Relaxed crystal structures

Ca4ZnO5 (I4/m), relaxed in r2SCAN:
{"group": "I4/m", "cell": {"a": 7.394, "c": 4.735}, "sites": [["Zn", "2a", 0, 0, 0], ["Ca", "8h", 0.2041, 0.3993, 0], ["O", "2b", 0, 0, 0.5], ["O", "8h", 0.2882, 0.0937, 0]]}

ZnS2O7 (P21/c), relaxed in r2SCAN:
{"group": "P2_1/c", "cell": {"a": 7.257, "b": 10.195, "c": 8.233, "beta": 107.14}, "sites": [["Zn", "4e", 0.234, 0.6038, 0.7608], ["S", "4e", 0.4478, 0.6379, 0.1958], ["S", "4e", 0.1225, 0.5985, 0.3206], ["O", "4e", 0.0765, 0.7254, 0.2396], ["O", "4e", 0.3268, 0.612, 0.0252], ["O", "4e", 0.6338, 0.574, 0.2423], ["O", "4e", 0.1377, 0.596, 0.4984], ["O", "4e", 0.0087, 0.4933, 0.2225], ["O", "4e", 0.3444, 0.5648, 0.3217], ["O", "4e", 0.4626, 0.7756, 0.2439]]}

ZnTa2O6 (P-31m), relaxed in r2SCAN:
{"group": "P-31m", "cell": {"a": 5.188, "c": 4.467}, "sites": [["Zn", "1a", 0, 0, 0], ["Ta", "2d", "1/3", "2/3", 0.5], ["O", "6k", 0.3508, 0, 0.2648]]}

ZnTaAsO6 (P312), relaxed in r2SCAN:
{"group": "P312", "cell": {"a": 5.014, "c": 4.48}, "sites": [["Zn", "1a", 0, 0, 0], ["Ta", "1d", "1/3", "2/3", 0.5], ["As", "1f", "2/3", "1/3", 0.5], ["O", "6l", 0.3686, 0.0213, 0.2715]]}

ZnTaAsO6 (P2/m), relaxed in r2SCAN:
{"group": "P2/m", "cell": {"a": 5.016, "b": 8.653, "c": 4.488, "beta": 90.09}, "sites": [["Zn", "1a", 0, 0, 0], ["Zn", "1e", 0.5, 0.5, 0], ["Ta", "2k", 0, 0.3272, 0.5], ["As", "2l", 0.5, 0.159, 0.5], ["O", "2m", 0.3576, 0, 0.2807], ["O", "2n", 0.8634, 0.5, 0.2529], ["O", "4o", 0.8042, 0.1686, 0.2708], ["O", "4o", 0.337, 0.3098, 0.2728]]}

ZnTa2O6 (P-31m), relaxed in r2SCAN:
{"group": "P-31m", "cell": {"a": 10.183, "c": 4.61}, "sites": [["Zn", "1a", 0, 0, 0], ["Zn", "3f", 0.5, 0, 0], ["Ta", "6j", 0.1722, 0.8278, 0.5], ["Ta", "2c", "1/3", "2/3", 0], ["O", "6k", 0.1801, 0, 0.2766], ["O", "6k", 0.6661, 0, 0.2791], ["O", "12l", 0.1768, 0.5016, 0.2385]]}

ZnPa2O6 (P-31m), relaxed in r2SCANh:
{"group": "P-31m", "cell": {"a": 5.832, "c": 4.288}, "sites": [["Zn", "1a", 0, 0, 0], ["Pa", "2d", "1/3", "2/3", 0.5], ["O", "6k", 0.3394, 0, 0.2626]]}

ZnGeO3 (R-3), relaxed in r2SCANh:
{"group": "R-3", "cell": {"a": 4.948, "c": 13.82}, "sites": [["Zn", "6c", 0, 0, 0.3671], ["Ge", "6c", 0, 0, 0.1564], ["O", "18f", 0.3185, 0.0284, 0.2427]]}

Zn5Ti4Ta2O18 (R-3), relaxed in r2SCANh:
{"group": "R-3", "cell": {"a": 5.092, "c": 41.119}, "sites": [["Zn", "3a", 0, 0, 0], ["Zn", "6c", 0, 0, 0.1016], ["Zn", "6c", 0, 0, 0.4537], ["Ti", "6c", 0, 0, 0.3812], ["Ti", "6c", 0, 0, 0.1738], ["Ta", "6c", 0, 0, 0.2762], ["O", "18f", 0.3487, 0.0055, 0.0295], ["O", "18f", 0.6272, 0.9845, 0.0817], ["O", "18f", 0.7047, 0.6831, 0.1402]]}

Zn5Ge4Ta2O18 (R-3), relaxed in r2SCANh:
{"group": "R-3", "cell": {"a": 5.019, "c": 41.162}, "sites": [["Zn", "3a", 0, 0, 0], ["Zn", "6c", 0, 0, 0.0998], ["Zn", "6c", 0, 0, 0.4564], ["Ge", "6c", 0, 0, 0.3862], ["Ge", "6c", 0, 0, 0.1703], ["Ta", "6c", 0, 0, 0.2802], ["O", "18f", 0.343, 0.9889, 0.0298], ["O", "18f", 0.6194, 0.98, 0.0815], ["O", "18f", 0.7109, 0.682, 0.1413]]}

Zn5Sn4Ta2O18 (R-3), relaxed in r2SCANh:
{"group": "R-3", "cell": {"a": 5.252, "c": 41.273}, "sites": [["Zn", "3a", 0, 0, 0], ["Zn", "6c", 0, 0, 0.0992], ["Zn", "6c", 0, 0, 0.4545], ["Sn", "6c", 0, 0, 0.3821], ["Sn", "6c", 0, 0, 0.1729], ["Ta", "6c", 0, 0, 0.2784], ["O", "18f", 0.3516, 0.0244, 0.0287], ["O", "18f", 0.6295, -0.0093, 0.0813], ["O", "18f", 0.702, 0.6966, 0.1391]]}

Zn9Ge8Ta2O30 (R-3), relaxed in r2SCAN:
{"group": "R-3", "cell": {"a": 5.006, "c": 68.978}, "sites": [["Zn", "3a", 0, 0, 0], ["Zn", "6c", 0, 0, 0.06], ["Zn", "6c", 0, 0, 0.2595], ["Zn", "6c", 0, 0, 0.207], ["Zn", "6c", 0, 0, 0.4737], ["Ge", "6c", 0, 0, 0.3015], ["Ge", "6c", 0, 0, 0.1023], ["Ge", "6c", 0, 0, 0.4313], ["Ge", "6c", 0, 0, 0.1646], ["Ta", "6c", 0, 0, 0.3652], ["O", "18f", 0.6582, 0.0112, 0.0179], ["O", "18f", 0.38, 0.0194, 0.049], ["O", "18f", 0.2894, 0.318, 0.0849], ["O", "18f", 0.0435, 0.3486, 0.1154], ["O", "18f", 0.9565, 0.6516, 0.1514]]}

Zn9Ge8Ta2O30 (R3), relaxed in r2SCAN:
{"group": "R3", "cell": {"a": 4.981, "c": 68.878}, "sites": [["Ta", "3a", 0, 0, 1.0002], ["Ta", "3a", 0, 0, 0.6316], ["Zn", "3a", 0, 0, 0.3059], ["Zn", "3a", 0, 0, 0.0588], ["Zn", "3a", 0, 0, 0.939], ["Zn", "3a", 0, 0, 0.2617], ["Zn", "3a", 0, 0, 0.7404], ["Zn", "3a", 0, 0, 0.2071], ["Zn", "3a", 0, 0, 0.7929], ["Zn", "3a", 0, 0, 0.4734], ["Zn", "3a", 0, 0, 0.5264], ["Ge", "3a", 0, 0, 0.6983], ["Ge", "3a", 0, 0, 0.3675], ["Ge", "3a", 0, 0, 0.1017], ["Ge", "3a", 0, 0, 0.8978], ["Ge", "3a", 0, 0, 0.4309], ["Ge", "3a", 0, 0, 0.5689], ["Ge", "3a", 0, 0, 0.1645], ["Ge", "3a", 0, 0, 0.8353], ["O", "9b", 0.6562, -0.0062, 0.0184], ["O", "9b", 0.3327, 0.0309, 0.9848], ["O", "9b", 0.3806, 0.0109, 0.0482], ["O", "9b", 0.636, -0.0092, 0.9512], ["O", "9b", 0.289, 0.318, 0.0843], ["O", "9b", 0.7067, 0.6819, 0.9153], ["O", "9b", 0.0429, 0.3484, 0.1149], ["O", "9b", 0.9554, 0.6512, 0.8847], ["O", "9b", 0.9566, 0.6516, 0.1512], ["O", "9b", 0.0433, 0.3484, 0.8485]]}
